Relaxed structures from a DFT study of Rh(EtCp) adsorbed on Rh(111) precovered with 4.0 N per nm²

They can include metastable forms and reference structures, such as a clean host or a free molecule. Learned potentials proposed many of the starting structures, and made any amorphous part.

A slab (C7H9N4Rh65), relaxed in rev-vdW-DF2 with the first 32 atoms held:
85
Lattice="10.7803 0 0 -5.3901 9.336 0 0 0 25" pbc="T T F"
Rh 0 1.556 6
Rh 2.695 1.556 6
Rh 5.39 1.556 6
Rh 8.085 1.556 6
Rh -1.347 3.89 6
Rh 1.347 3.89 6
Rh 4.043 3.89 6
Rh 6.738 3.89 6
Rh -2.695 6.224 6
Rh 0 6.224 6
Rh 2.695 6.224 6
Rh 5.39 6.224 6
Rh -4.043 8.558 6
Rh -1.348 8.558 6
Rh 1.348 8.558 6
Rh 4.043 8.558 6
Rh 1.347 0.778 8.2
Rh 4.043 0.778 8.2
Rh 6.738 0.778 8.2
Rh 9.433 0.778 8.2
Rh 0 3.112 8.2
Rh 2.695 3.112 8.2
Rh 5.39 3.112 8.2
Rh 8.085 3.112 8.2
Rh -1.347 5.446 8.2
Rh 1.347 5.446 8.2
Rh 4.043 5.446 8.2
Rh 6.738 5.446 8.2
Rh -2.695 7.78 8.2
Rh 0 7.78 8.2
Rh 2.695 7.78 8.2
Rh 5.39 7.78 8.2
Rh 1.342 2.333 10.331
Rh 6.734 2.332 10.329
Rh 1.346 7.004 10.33
Rh 6.732 7.002 10.329
Rh 0.008 0.002 10.371
Rh 2.687 0 10.371
Rh 5.394 -0.001 10.374
Rh -1.351 2.344 10.392
Rh 4.032 2.351 10.387
Rh 0.007 4.667 10.373
Rh 2.682 4.667 10.377
Rh 5.388 4.673 10.369
Rh 8.08 4.67 10.373
Rh -1.349 7.019 10.386
Rh 4.039 7.018 10.392
Rh 2.693 9.335 10.376
Rh -1.357 3.937 12.533
Rh -1.352 8.602 12.529
Rh 4.041 8.608 12.533
Rh -0.047 1.526 12.636
Rh 2.714 1.525 12.632
Rh 5.338 1.514 12.611
Rh 8.114 1.521 12.643
Rh 1.346 3.893 12.608
Rh 4.052 3.936 12.554
Rh 6.747 3.905 12.585
Rh -2.663 6.202 12.62
Rh -0.04 6.192 12.629
Rh 2.725 6.189 12.625
Rh 5.353 6.203 12.634
Rh -4.045 8.566 12.612
Rh 1.353 8.564 12.613
N 1.331 2.325 13.676
N 6.728 2.325 13.721
N -4.041 7.004 13.673
N 1.342 6.991 13.666
Rh 5.322 3.171 14.768
H -2.511 4.417 15.461
H 2.564 3.367 15.716
H 4.039 5.642 15.667
C 4.366 4.676 16.049
C 3.584 3.48 16.078
H 6.609 6.22 16.051
C -2.592 4.806 16.489
C 4.403 2.438 16.63
C 5.678 4.39 16.58
H -1.83 5.589 16.611
C 6.792 5.377 16.736
H 4.108 1.4 16.763
C 5.681 2.999 16.944
H 8.432 3.988 17.184
H 6.531 2.45 17.343
H 6.734 5.789 17.762

A slab (C7H9N4Rh65), relaxed in rev-vdW-DF2 with the first 32 atoms held:
85
Lattice="10.7803 0 0 -5.3901 9.336 0 0 0 25" pbc="T T F"
Rh 0 1.556 6
Rh 2.695 1.556 6
Rh 5.39 1.556 6
Rh 8.085 1.556 6
Rh -1.347 3.89 6
Rh 1.347 3.89 6
Rh 4.043 3.89 6
Rh 6.738 3.89 6
Rh -2.695 6.224 6
Rh 0 6.224 6
Rh 2.695 6.224 6
Rh 5.39 6.224 6
Rh -4.043 8.558 6
Rh -1.348 8.558 6
Rh 1.348 8.558 6
Rh 4.043 8.558 6
Rh 1.347 0.778 8.2
Rh 4.043 0.778 8.2
Rh 6.738 0.778 8.2
Rh 9.433 0.778 8.2
Rh 0 3.112 8.2
Rh 2.695 3.112 8.2
Rh 5.39 3.112 8.2
Rh 8.085 3.112 8.2
Rh -1.347 5.446 8.2
Rh 1.347 5.446 8.2
Rh 4.043 5.446 8.2
Rh 6.738 5.446 8.2
Rh -2.695 7.78 8.2
Rh 0 7.78 8.2
Rh 2.695 7.78 8.2
Rh 5.39 7.78 8.2
Rh 1.344 2.331 10.329
Rh 6.732 2.333 10.332
Rh -4.044 7.005 10.329
Rh 1.342 7.003 10.329
Rh 5.398 0.002 10.372
Rh 8.076 0 10.372
Rh 4.04 2.343 10.392
Rh 9.422 2.351 10.386
Rh -0.002 4.673 10.368
Rh 2.689 4.67 10.374
Rh 5.397 4.667 10.373
Rh 8.072 4.667 10.376
Rh -1.351 7.018 10.391
Rh 4.04 7.019 10.387
Rh -5.387 9.335 10.374
Rh -2.697 9.335 10.376
Rh -1.342 3.938 12.549
Rh 4.032 3.937 12.534
Rh -1.348 8.608 12.533
Rh 4.039 8.603 12.529
Rh -0.051 1.514 12.612
Rh 2.726 1.52 12.642
Rh 5.346 1.526 12.638
Rh 8.104 1.526 12.632
Rh 1.356 3.902 12.583
Rh 6.736 3.893 12.611
Rh -2.666 6.192 12.62
Rh -0.037 6.203 12.634
Rh 2.726 6.201 12.622
Rh 5.349 6.192 12.629
Rh -4.037 8.565 12.614
Rh 1.345 8.563 12.616
N 1.344 2.32 13.725
N 6.724 2.326 13.68
N 1.348 6.999 13.678
N 6.732 6.99 13.667
Rh -0.06 3.172 14.761
H 2.966 4.125 15.453
H -2.366 4.877 15.495
C -1.566 4.294 15.946
H 8.303 2.251 16.122
H 0.119 5.774 16.06
C -1.624 2.905 16.285
C -0.25 4.768 16.256
H 2.532 5.601 16.336
C 2.877 4.563 16.46
C -0.351 2.532 16.837
C 0.512 3.684 16.826
H 3.879 4.593 16.909
H -0.073 1.539 17.184
C 1.923 3.74 17.328
H 2.299 2.71 17.429
H 1.899 4.16 18.352

A slab (C7H9N4Rh65), relaxed in rev-vdW-DF2 with the first 32 atoms held:
85
Lattice="10.7803 0 0 -5.3901 9.336 0 0 0 25" pbc="T T F"
Rh 0 1.556 6
Rh 2.695 1.556 6
Rh 5.39 1.556 6
Rh 8.085 1.556 6
Rh -1.347 3.89 6
Rh 1.347 3.89 6
Rh 4.043 3.89 6
Rh 6.738 3.89 6
Rh -2.695 6.224 6
Rh 0 6.224 6
Rh 2.695 6.224 6
Rh 5.39 6.224 6
Rh -4.043 8.558 6
Rh -1.348 8.558 6
Rh 1.348 8.558 6
Rh 4.043 8.558 6
Rh 1.347 0.778 8.2
Rh 4.043 0.778 8.2
Rh 6.738 0.778 8.2
Rh 9.433 0.778 8.2
Rh 0 3.112 8.2
Rh 2.695 3.112 8.2
Rh 5.39 3.112 8.2
Rh 8.085 3.112 8.2
Rh -1.347 5.446 8.2
Rh 1.347 5.446 8.2
Rh 4.043 5.446 8.2
Rh 6.738 5.446 8.2
Rh -2.695 7.78 8.2
Rh 0 7.78 8.2
Rh 2.695 7.78 8.2
Rh 5.39 7.78 8.2
Rh 1.342 2.334 10.33
Rh 6.734 2.333 10.331
Rh 1.346 7.002 10.329
Rh 6.732 7.004 10.328
Rh 0.004 0.003 10.373
Rh 5.401 0.004 10.37
Rh -1.352 2.345 10.392
Rh 4.046 2.353 10.384
Rh 0.01 4.672 10.376
Rh 2.7 4.669 10.375
Rh 5.406 4.669 10.378
Rh 8.08 4.664 10.373
Rh -1.351 7.019 10.386
Rh 4.039 7.016 10.389
Rh -2.696 9.333 10.372
Rh 2.69 9.334 10.369
Rh -1.347 3.938 12.535
Rh -1.351 8.604 12.526
Rh 4.036 8.606 12.529
Rh -0.045 1.521 12.642
Rh 2.733 1.517 12.593
Rh 5.36 1.523 12.637
Rh 8.119 1.524 12.629
Rh 1.335 3.914 12.603
Rh 4.023 3.93 12.574
Rh 6.734 3.892 12.611
Rh -2.668 6.193 12.619
Rh -0.049 6.202 12.628
Rh 2.718 6.202 12.633
Rh 5.346 6.188 12.621
Rh -4.051 8.571 12.609
Rh 1.345 8.566 12.61
N 1.342 2.331 13.709
N 6.747 2.324 13.677
N 1.331 7.005 13.671
N 6.736 6.999 13.656
Rh 2.786 3.051 14.795
H 5.374 5.407 15.256
H 3.2 6.762 15.482
H 5.501 2.614 15.796
H 4.642 7.611 16.076
C 4.503 2.866 16.153
C 4.794 5.454 16.194
C 3.994 4.197 16.328
C 3.987 6.746 16.253
H 3.563 0.845 16.493
C 3.478 1.929 16.525
C 2.631 4.07 16.769
C 2.321 2.68 16.912
H 1.947 4.895 16.954
H 5.549 5.447 17.003
H 1.36 2.266 17.208
H 3.506 6.881 17.234
